Relaxed structures: amorphous Ge5Se75Te20

A learned potential made each cell by melting and quenching, and DFT then relaxed it at 0 K.

A cell of the glass, with its volume free (Ge5Se75Te20), relaxed in r2SCAN+rVV10:
100
Lattice="14.7328 0 0 0 14.7328 0 0 0 14.7328" pbc="T T T"
Te 8.12 5.596 0.259
Se 6.656 8.574 0.457
Te 9.043 2.953 0.593
Se 1.957 7.974 0.65
Se 0.328 14.33 0.62
Te 3.614 4.486 0.71
Se 11.563 3.093 0.824
Se 9.6 12.569 1.216
Se 10.838 14.566 1.163
Se 0.293 2.095 1.303
Se 3.895 6.929 1.396
Se 3.752 0.08 1.552
Se 13.41 8.285 1.643
Se 10.151 8.94 1.66
Se 0.359 6.683 1.913
Se 7.985 9.767 1.958
Se 5.391 1.591 2.219
Te 13.05 13.574 2.154
Te 10.02 6.55 2.735
Te 3.818 3.426 3.306
Se 13.215 4.359 3.38
Se 13.825 9.849 3.366
Te 0.459 1.993 3.798
Se 6.487 5.665 3.897
Se 8.605 14.107 3.877
Se 12.948 0.647 4.03
Se 6.332 13.561 3.97
Se 9.63 3.523 4.077
Se 1.97 14.564 4.232
Se 7.316 3.439 4.433
Te 10.359 11.192 4.474
Se 2.177 5.672 4.647
Se 8.273 6.951 4.579
Se 2.608 10.69 4.559
Se 6.24 11.334 4.902
Se 12.207 9.496 5.035
Te 13.809 5.833 5.254
Se 9.518 0.06 5.942
Se 4.755 1.565 6.139
Se 4.292 11.583 6.08
Se 10.628 3.889 6.217
Se 11.274 6.089 6.308
Se 1.124 10.343 6.299
Se 14.391 12.256 6.304
Te 1.226 14.224 6.638
Te 10.591 12.651 6.904
Te 2.573 4.98 7.024
Se 2.851 2.34 7.214
Se 14.354 4.171 7.227
Te 6.533 2.852 7.616
Se 4.949 5.915 7.638
Se 3.759 7.982 7.586
Se 6.348 13.543 7.873
Te 13.441 1.753 8.13
Se 13.552 9.716 8.446
Te 13.709 7.089 8.551
Te 7.867 11.609 8.653
Se 8.3 5.037 9.065
Se 9.603 8.848 9.051
Te 9.758 2.147 9.301
Te 7.253 7.96 9.413
Se 10.115 14.376 9.365
Se 12.12 3.199 9.741
Ge 2.718 8.106 9.748
Se 5.609 2.115 9.881
Se 2.293 10.429 9.906
Se 6.113 10.254 10.037
Te 13.048 14.023 9.954
Ge 6.009 14.496 10.003
Se 0.82 6.751 10.261
Se 1.466 3.123 10.367
Te 14.567 10.524 10.629
Se 0.846 14.102 10.652
Se 11.472 11.199 10.77
Se 4.024 13.489 10.911
Se 10.619 8.956 11.211
Se 3.44 3.808 11.424
Ge 8.449 4.698 11.366
Se 10.41 6.084 11.43
Se 4.251 7.342 11.43
Se 7.627 13.813 11.61
Se 0.666 1.42 11.786
Se 9.092 2.409 11.755
Se 12.277 14.507 12.389
Se 2.875 5.81 12.595
Se 6.673 5.083 12.847
Ge 11.47 12.303 12.875
Se 6.526 9.656 13.043
Se 4.247 10.221 13.148
Se 13.42 6.862 13.161
Ge 4.476 13.942 13.181
Se 6.584 0.321 13.314
Se 12.443 3.239 13.288
Se 14.285 4.532 13.501
Se 11.224 6.524 13.663
Se 9.258 12.031 13.67
Se 2.953 0.808 14.149
Se 0.278 11.819 14.317
Se 12.768 11.29 14.646
Se 4.183 12.034 14.619

A cell of the glass, with its volume free (Ge5Se75Te20), relaxed in r2SCAN+rVV10:
100
Lattice="14.6816 0 0 0 14.6816 0 0 0 14.6816" pbc="T T T"
Se 10.135 0.432 0.133
Se 5.267 4.942 0.392
Te 7.648 5.848 0.39
Se 12.151 7.724 0.546
Se 1.886 3.94 0.671
Se 0.662 5.969 0.671
Se 4.181 7.023 0.838
Se 1.356 13.36 0.792
Se 7.248 11.786 1.026
Te 4.856 10.908 1.294
Se 1.639 10.208 1.558
Se 12.355 4.057 1.855
Te 8.751 9.875 1.966
Se 10.551 11.683 2.143
Se 1.122 2.631 2.45
Se 11.289 7.89 2.746
Se 6.126 14.656 2.814
Se 7.852 6.083 3
Se 9.534 1.785 3.11
Se 1.732 8.291 3.08
Se 10.507 4.037 3.216
Se 13.748 12.518 3.283
Te 4.17 13.158 3.422
Te 12.919 0.216 3.64
Te 5.753 7.348 3.707
Se 4.085 5.447 3.787
Se 12.973 9.071 3.875
Se 2.94 2.226 3.959
Ge 11.894 11.203 4.012
Te 6.131 1.901 4.66
Se 2.775 9.629 4.657
Se 9.85 0.585 5.056
Se 7.539 9.834 5.196
Se 14.536 1.203 5.295
Se 8.599 11.925 5.461
Se 4.832 12.366 5.774
Se 1.074 12.759 5.798
Se 13.122 5.028 5.955
Se 10.329 7.754 5.967
Se 2.455 3.178 6.072
Ge 4.193 4.858 6.082
Se 10.831 11.618 6.128
Se 7.702 0.774 6.248
Se 1.097 10.44 6.171
Se 11.403 3.285 6.305
Te 8.341 6.065 6.548
Se 6.197 4.004 6.913
Se 1.287 6.803 7.02
Se 6.202 9.316 7.105
Te 3.081 13.745 7.068
Te 12.245 6.894 7.391
Se 13.596 1.333 7.539
Se 3.563 6.733 7.451
Se 7.418 7.659 8.331
Se 10.549 3.517 8.429
Se 9.619 14.079 8.477
Te 0.458 4.852 8.579
Se 6.293 12.128 8.659
Se 0.869 0.936 8.832
Se 3.033 10.297 9.114
Te 9.769 9.574 9.169
Se 5.924 14.388 9.273
Te 11.874 13.354 9.38
Se 4.032 4.248 9.54
Se 11.794 2.168 9.936
Se 0.839 13.626 10.083
Se 1.633 8.747 10.197
Se 14.316 10.087 10.328
Ge 8.079 14.652 10.251
Se 2.076 5.23 10.506
Se 11.328 11.189 10.619
Se 8.405 2.233 10.809
Se 8.72 5.425 10.776
Se 4.347 2.306 10.861
Se 6.439 11.243 10.89
Te 12.733 8.252 11.125
Se 13.027 3.828 11.173
Ge 4.182 10.514 11.197
Se 8.669 8.976 11.407
Ge 6.404 2.79 11.98
Se 4.658 8.322 12.049
Se 6.711 5.201 12.081
Se 9.795 6.983 12.126
Se 8.535 13.211 12.112
Se 14.444 14.431 12.067
Se 14.185 6.644 12.213
Se 1.11 1.472 12.738
Se 2.932 11.807 12.745
Se 10.577 14.276 12.672
Te 4.7 13.709 13.051
Se 12.834 2.871 13.284
Te 2.432 7.074 13.677
Te 6.221 9.641 13.702
Te 11.469 9.79 13.87
Se 6.266 1.783 14.109
Se 13.531 11.266 14.077
Se 0.621 9.614 14.215
Se 11.229 4.261 14.385
Te 2.798 0.41 14.594
Te 8.853 2.665 14.594

A cell of the glass, with its volume free (Ge5Se75Te20), relaxed in r2SCAN+rVV10:
100
Lattice="14.7731 0 0 0 14.7731 0 0 0 14.7731" pbc="T T T"
Te 10.53 1.026 0.146
Se 7.441 5.34 0.363
Se 5.52 8.845 0.517
Se 11.211 4.906 0.746
Ge 12.942 9.551 0.7
Se 0.446 10.354 0.795
Se 5.671 13.188 0.797
Se 5.648 2.052 1.288
Se 13.456 1.273 1.653
Se 9.137 4.335 1.698
Te 0.699 5.878 1.66
Te 14.421 12.624 1.742
Te 9.259 13.694 1.792
Ge 2.342 1.536 1.967
Se 7.162 7.998 2.028
Se 3.917 3.332 2.168
Se 5.496 11.489 2.392
Se 10.946 11.852 2.533
Se 0.336 2.424 2.9
Se 12.218 9.222 2.892
Te 2.501 7.458 2.969
Se 3.127 14.314 2.996
Se 6.629 1.219 3.287
Se 9.254 10.34 3.38
Se 6.012 6.586 3.521
Se 9.781 0.661 3.659
Te 11.874 6.149 3.758
Se 12.006 3.556 3.975
Se 0.504 12.767 4.098
Se 12.011 0.056 4.174
Se 7.26 3.26 4.248
Te 7.334 11.797 4.169
Se 0.929 8.967 4.413
Se 9.539 6.197 5.052
Se 0.452 5.747 5.337
Se 4.679 9.63 5.264
Te 3.054 0.355 5.428
Se 13.709 11.44 5.431
Se 6.094 7.798 5.531
Se 5.482 3.703 5.748
Se 0.86 3.512 5.887
Se 13.086 6.403 6.194
Ge 2.524 9.051 6.194
Se 11.734 3.568 6.33
Se 4.833 13.674 6.414
Ge 11.55 0.125 6.543
Se 6.882 0.105 6.681
Se 10.024 1.988 6.655
Se 9.06 9.923 6.697
Se 9.761 6.859 7.256
Se 2.452 11.156 7.295
Se 10.051 13.235 7.383
Se 13.64 0.459 7.467
Se 11.221 9.803 7.494
Se 2.502 3.603 7.66
Se 2.604 7.116 7.651
Te 14.765 11.681 7.742
Se 6.581 3.598 7.792
Se 7.534 9.447 8.513
Se 6.362 11.461 8.549
Se 6.259 1.364 8.554
Se 14.362 8.679 8.63
Se 11.482 11.924 8.654
Se 10.305 5.038 8.775
Se 14.088 6.214 8.852
Se 1.995 1.844 9.037
Se 9.403 1.461 9.806
Te 3.214 8.128 9.844
Te 13.454 0.007 10.116
Se 7.437 12.982 10.065
Te 11.906 6.293 10.276
Te 11.724 2.192 10.408
Se 0.82 9.104 10.529
Te 0.463 2.942 10.868
Se 1.843 5.076 11.045
Te 2.578 13.665 10.998
Te 9.907 10.131 11.204
Se 4.714 10.724 11.157
Se 7.857 4.99 11.547
Se 8.416 0.538 11.86
Ge 5.963 12.61 11.938
Se 12.257 10.744 12.127
Se 4.607 14.561 12.252
Se 3.697 4.411 12.421
Se 9.652 6.129 12.463
Se 1.484 12.318 12.798
Se 10.327 14.383 12.819
Te 3.083 10.197 13.033
Se 13.669 14.418 13.008
Te 8.843 8.537 13.093
Te 11.545 3.389 13.375
Se 7.126 3.721 13.47
Se 5.39 7.408 13.454
Te 14.464 1.783 13.995
Se 7.24 12.367 13.956
Se 12.972 7.617 14.053
Se 3.685 5.856 14.218
Se 0.478 7.079 14.159
Se 11.643 11.27 14.367
Se 2.146 0.823 14.526

A cell of the glass, with its volume free (Ge5Se75Te20), relaxed in r2SCAN+rVV10:
100
Lattice="14.7231 0 0 0 14.7231 0 0 0 14.7231" pbc="T T T"
Se 1.464 3.398 0.089
Te 10.653 6.361 0.142
Te 5.113 7.642 0.341
Se 1.719 5.591 0.905
Te 9.253 8.701 1.008
Se 7.557 12.681 1.072
Se 10.893 13.066 1.177
Se 2.948 2.133 1.341
Se 7.634 3.395 1.335
Se 1.716 8.757 1.285
Ge 6.408 0.038 1.356
Se 13.124 7.154 1.682
Se 13.182 13.046 1.743
Se 13.059 2.623 1.877
Se 4.409 14.105 2.477
Te 5.931 4.827 2.572
Se 7.797 1.442 2.67
Te 14.601 9.667 2.731
Te 10.853 9.856 2.926
Se 5.145 10.495 2.877
Se 11.266 1.948 3.255
Se 1.646 1.707 3.376
Te 0.02 3.631 3.508
Se 1.378 11.771 3.487
Se 7.964 13.021 3.609
Se 12.36 6.077 3.65
Ge 5.636 12.629 3.881
Se 7.689 5.917 4.052
Se 2.846 8.086 4.205
Se 12.004 0.259 4.59
Se 8.999 10.067 4.632
Te 5.335 8.757 4.748
Te 2.881 5.667 5.034
Se 4.693 1.983 5.22
Se 13.935 6.763 5.228
Se 0.823 12.137 5.697
Se 9.494 8.062 5.894
Se 4.759 12.829 6.019
Se 8.294 2.771 6.058
Se 7.596 4.992 6.245
Se 13.233 8.76 6.234
Se 11.394 3.537 6.455
Te 1.527 0.911 6.713
Se 6.457 1.409 6.693
Se 3.24 2.901 6.793
Te 6.247 10.703 6.766
Se 11.776 1.414 6.856
Te 8.764 13.562 6.91
Se 2.415 10.974 7.107
Se 12.484 12.143 7.055
Se 2.285 6.451 7.401
Se 14.317 4.314 7.541
Se 10.281 11.645 7.665
Te 4.645 7.465 7.804
Te 7.883 8.396 7.907
Te 11.734 7.979 8.144
Te 14.462 1.965 8.489
Se 1.192 9.581 8.535
Se 5.53 5.239 8.745
Se 9.065 0.316 8.946
Se 13.441 13.272 8.914
Se 6.514 11.997 9.488
Ge 13.844 5.114 9.818
Se 13.591 7.475 9.922
Se 3.22 13.578 10.11
Se 11.82 3.889 10.152
Se 2.661 3.397 10.332
Se 1.073 10.848 10.506
Se 13.579 11.64 10.615
Se 4.274 5.085 10.71
Te 6.71 9.782 10.697
Se 4.906 0.334 10.869
Se 1.311 14.681 10.893
Te 7.965 13.697 11.027
Se 10.14 12.343 11.196
Se 0.835 4.463 11.433
Se 4.368 9.321 11.646
Se 9.113 2.462 11.651
Se 7.115 3.71 11.69
Se 7.897 5.935 11.712
Se 9.806 8.698 11.857
Ge 12.343 3.591 12.468
Se 11.668 0.111 12.625
Se 11.614 7.307 12.598
Se 13.524 1.535 12.818
Ge 5.087 14.011 13.042
Se 1.919 0.299 13.218
Te 9.928 10.824 13.308
Se 6.774 12.331 13.252
Se 13.522 5.326 13.437
Se 10.223 3.301 13.574
Se 0.936 9.107 13.687
Se 3.014 13.05 13.721
Se 4.332 9.831 13.919
Te 13.393 10.127 13.872
Se 8.041 6.345 14.02
Se 5.815 1.249 14.149
Se 3.5 6.039 14.051
Se 14.169 12.541 14.409
Se 10.579 0.379 14.72

A cell of the glass, with its volume free (Ge5Se75Te20), relaxed in r2SCAN+rVV10:
100
Lattice="14.784 0 0 0 14.784 0 0 0 14.784" pbc="T T T"
Se 6.382 13.747 0.012
Se 10.935 0.385 0.111
Se 0.828 5.883 0.6
Te 0.148 9.913 0.878
Se 13.028 11.599 1.038
Te 8.039 1.778 1.134
Se 11.151 10.177 1.094
Se 4.624 13.611 1.52
Se 2.452 2.121 1.62
Se 5.545 7.847 1.796
Se 9.492 7.302 1.953
Te 1.858 14.478 2.087
Se 13.32 2.705 2.332
Se 9.03 13.38 2.302
Se 5.408 10.118 2.476
Se 1.612 6.753 2.626
Te 9.455 3.323 2.936
Se 6.768 4.689 2.966
Te 3.905 5.364 3.084
Ge 7.387 6.933 3.073
Se 3.219 10.546 3.213
Se 11.447 1.7 3.34
Se 11.005 13.443 3.624
Te 13.682 6.096 3.763
Se 0.064 0.122 4.029
Te 2.885 2.974 4.039
Te 10.902 7.945 3.997
Te 7.103 13.487 4.051
Se 14.42 3.656 4.178
Se 11.53 11.334 4.511
Te 7.716 10.422 4.799
Se 11.325 5.599 4.875
Se 0.636 11.321 4.866
Se 7.246 2.351 5.276
Se 7.555 7.671 5.279
Ge 2.593 10.069 5.482
Ge 1.213 13.541 5.561
Se 8.174 0.247 5.807
Se 3.515 14.185 5.788
Se 1.744 7.818 5.869
Se 13.34 8.946 6.439
Se 5.244 8.952 6.427
Te 9.829 11.062 6.418
Se 1.756 4.473 6.569
Se 5.378 2.662 6.688
Te 3.851 6.664 6.682
Se 12.692 1.855 7.194
Se 9.932 3.85 7.43
Se 3.82 10.655 7.388
Se 13.567 6.87 7.7
Se 9.657 7.612 7.732
Se 0.181 13.844 7.718
Se 2.291 2.656 7.884
Te 12.932 10.646 8.29
Se 7.433 12.888 8.256
Te 3.38 14.006 8.4
Se 11.326 0.581 8.511
Se 9.204 1.922 8.544
Se 0.478 11.675 8.59
Se 13.5 3.521 8.687
Se 7.165 10.565 8.678
Se 6.669 5.53 8.773
Se 6.208 3.241 8.854
Ge 9.109 5.577 8.873
Se 3.429 6.868 9.317
Se 5.797 14.211 9.322
Se 1.845 8.507 9.434
Se 10.413 8.866 9.548
Se 0.608 2.59 9.66
Se 14.438 7.58 9.706
Se 8.338 9.643 10.502
Se 11.911 12.392 10.941
Se 9.973 5.543 11.033
Se 3.537 1.543 11.057
Se 13.913 13.639 11.211
Te 10.102 2.884 11.729
Te 13.796 5.583 12.03
Se 2.129 14.743 12.048
Te 1.589 4.599 12.08
Se 12.36 10.396 12.111
Te 6.992 2.728 12.221
Se 5.801 10.561 12.188
Se 13.467 0.896 12.347
Se 3.604 12.845 12.331
Se 6.157 6.907 12.674
Se 10.091 0.245 12.797
Se 4.338 2.886 12.821
Se 9.704 8.079 12.84
Te 4.276 8.633 13.05
Se 9.15 12.219 13.161
Se 1.134 10.234 13.39
Ge 10.472 10.24 13.59
Se 13.111 3.922 13.922
Se 10.789 4.06 13.938
Se 2.756 5.998 13.982
Se 7.79 7.657 14.218
Te 7.075 11.244 14.33
Se 2.757 11.92 14.256
Se 7.266 3.806 14.499
Se 13.407 0.322 14.571

A cell of the glass, with its volume free (Ge5Se75Te20), relaxed in r2SCAN+rVV10:
100
Lattice="14.7283 0 0 0 14.7283 0 0 0 14.7283" pbc="T T T"
Se 8.078 7.288 0.014
Se 11.552 7.585 0.13
Se 12.196 11.714 0.056
Se 12.297 0.943 0.193
Se 0.31 10.435 0.201
Te 0.464 1.103 0.265
Se 9.709 3.948 0.385
Te 9.576 1.358 0.454
Ge 9.958 11.053 0.545
Se 0.439 3.719 0.552
Se 6.328 8.726 0.59
Se 0.851 12.592 1.166
Se 4.725 12.755 1.356
Se 8.812 12.933 1.386
Se 13.268 6.762 1.512
Se 4.815 7.258 1.622
Te 12.868 3.959 1.751
Te 6.346 4.079 2.335
Se 12.979 1.224 2.444
Se 9.947 9.422 2.353
Se 2.845 2.261 2.55
Se 5.613 14.454 2.713
Se 4.797 10.992 2.889
Se 14.494 12.766 3.178
Se 9.821 2.14 3.274
Se 4.002 4.191 3.305
Te 1.083 6.978 3.354
Se 7.909 9.948 3.364
Te 10.495 13.028 3.397
Se 2.628 10.431 3.663
Se 3.725 0.525 3.849
Se 4.918 7.735 3.941
Se 14.57 9.122 4.142
Se 12.722 4.752 4.292
Se 9.134 0.21 4.383
Se 7.499 3.366 4.56
Te 7.149 7.058 4.938
Te 1.731 12.344 5.144
Te 8.195 11.64 5.36
Te 12.145 2.679 5.591
Te 1.386 5.628 5.7
Se 11.274 9.447 5.703
Se 6.313 4.879 6.009
Se 13.291 8.269 5.959
Se 12.041 13.05 6.431
Se 6.183 10.577 6.528
Se 4.056 2.293 6.681
Se 14.478 2.607 6.802
Te 3.543 6.877 6.912
Se 2.522 10.655 7.118
Se 11.379 11.014 7.426
Te 14.377 13.218 7.521
Se 8.321 2.811 7.571
Se 4.988 13.527 7.574
Se 3.264 0.373 7.781
Te 9.913 4.833 7.789
Se 7.089 8.897 7.923
Se 8.63 13.961 8.222
Te 14.048 0.969 8.715
Te 4.428 3.883 8.705
Se 9.612 1.227 8.846
Se 11.572 7.292 8.817
Se 2.248 7.952 8.829
Se 2.539 11.762 9.157
Se 1.914 4.064 9.328
Se 8.2 6.057 9.305
Se 6.534 13.898 9.348
Se 13.572 6.137 9.377
Se 7.824 10.156 9.821
Te 12.992 3.884 10.362
Ge 2.409 6.16 10.383
Se 5.042 2.182 10.59
Se 1.156 10.437 10.67
Se 5.964 11.238 10.671
Se 12.423 11.45 10.774
Se 4.718 6.073 11.008
Te 9.878 7.109 10.979
Se 11.307 13.504 10.961
Se 12.945 0.313 11.702
Se 4.899 9.389 11.855
Te 0.65 13.626 11.889
Ge 4.854 3.984 12.206
Se 0.941 6.612 12.175
Ge 2.946 10.608 12.307
Se 3.278 12.917 12.398
Se 1.398 1.258 12.517
Se 9.439 1.263 12.504
Se 8.126 14.084 12.528
Se 7.532 6.634 12.555
Se 12.678 4.484 12.791
Se 12.587 8.227 12.795
Ge 11.707 10.461 12.821
Se 5.908 0.214 12.88
Se 10.289 4.745 12.881
Se 9.327 10.381 13.083
Se 6.859 3.922 13.459
Se 3.097 3.893 13.854
Te 2.662 6.418 14.064
Se 2.484 9.65 14.46
Se 6.076 1.847 14.572
